Relaxed structures: R-3m Bi3Se4(0001) on Fm-3m Pd(111)

3 cells of Bi3Se4(0001) on 7 of Pd(111), with [10-10] along [2-31]; the film is strained by −2.7% and −2.7% in the plane and +4.5% along its normal. The learned potential PET-MAD placed the film on the substrate, for up to three pairs of terminations. DFT then relaxed up to 6 Å on each side of the interface, with the rest of the substrate held and the rest of the film rigid, and the same atoms of each slab alone.

The interface (9 Bi, 42 Pd and 12 Se atoms), relaxed in r2SCAN+rVV10:
63
Lattice="-1.3779 7.1597 0 -5.5115 -4.7731 0 0 0 38.4" pbc="T T F"
Pd -5.509 -1.591 7.168
Pd -2.753 -1.591 7.168
Pd -4.131 0.795 7.168
Pd -1.375 0.795 7.168
Pd -5.509 3.182 7.168
Pd -2.753 3.182 7.168
Pd -1.375 5.568 7.168
Pd -5.511 -3.185 9.423
Pd -4.133 -0.799 9.423
Pd -1.377 -0.799 9.423
Pd -5.51 1.588 9.423
Pd -2.755 1.588 9.423
Pd -4.133 3.975 9.423
Pd -1.377 3.975 9.423
Pd -4.134 -2.387 11.65
Pd -5.511 0 11.65
Pd -2.756 0 11.65
Pd 0 0 11.65
Pd -4.134 2.387 11.65
Pd -1.378 2.387 11.65
Pd -2.756 4.773 11.65
Pd -5.51 -1.587 13.881
Pd -2.752 -1.594 13.881
Pd -4.129 0.797 13.898
Pd -1.382 0.8 13.898
Pd -5.514 3.181 13.882
Pd -2.757 3.177 13.9
Pd -1.377 5.569 13.88
Pd -5.507 -3.165 16.122
Pd -4.114 -0.802 16.125
Pd -1.371 -0.788 16.126
Pd -5.503 1.587 16.125
Pd -4.142 3.974 16.126
Pd -1.38 3.977 16.126
Pd -2.751 1.592 16.183
Pd -4.122 -2.381 18.43
Pd -5.483 0.041 18.36
Pd -0.027 0.002 18.36
Pd -4.124 2.42 18.448
Pd -2.72 4.752 18.365
Pd -2.767 -0.017 18.457
Pd -1.334 2.389 18.451
Se -2.077 -1.455 20.523
Se -5.821 -1.14 20.504
Se -5.666 2.679 20.479
Bi -2.729 1.603 20.589
Bi -4.037 -2.355 22.29
Bi -1.264 5.59 22.294
Se -4.475 0.034 24.465
Se -0.356 0.821 24.466
Se -3.099 4.001 24.462
Bi -2.184 -0.768 26.078
Bi -4.939 2.414 26.078
Bi -0.806 3.209 26.078
Se -4.022 -2.358 27.787
Se -2.644 1.62 27.787
Se -1.267 5.598 27.787
Bi -4.479 0.025 29.844
Bi -0.345 0.821 29.844
Bi -3.101 4.003 29.844
Se -2.183 -0.766 31.322
Se -4.939 2.416 31.322
Se -0.805 3.211 31.322

The strained slab of R-3m Bi3Se4(0001) alone (9 Bi and 12 Se atoms), relaxed in r2SCAN+rVV10:
21
Lattice="-1.3779 7.1597 0 -5.5115 -4.7731 0 0 0 24" pbc="T T F"
Se -2.177 -0.773 6.822
Se -4.933 2.412 6.819
Se -0.802 3.206 6.817
Bi -4.021 -2.36 8.263
Bi -2.64 1.617 8.263
Bi -1.261 5.595 8.263
Se -4.473 0.024 10.306
Se -0.34 0.819 10.306
Se -3.095 4.001 10.304
Bi -2.177 -0.77 12.001
Bi -4.933 2.412 12.001
Bi -0.799 3.207 12.001
Se -4.016 -2.36 13.71
Se -2.638 1.618 13.71
Se -1.26 5.596 13.71
Bi -4.473 0.023 15.768
Bi -0.339 0.819 15.768
Bi -3.095 4.001 15.768
Se -2.177 -0.768 17.245
Se -4.933 2.414 17.245
Se -0.799 3.21 17.245
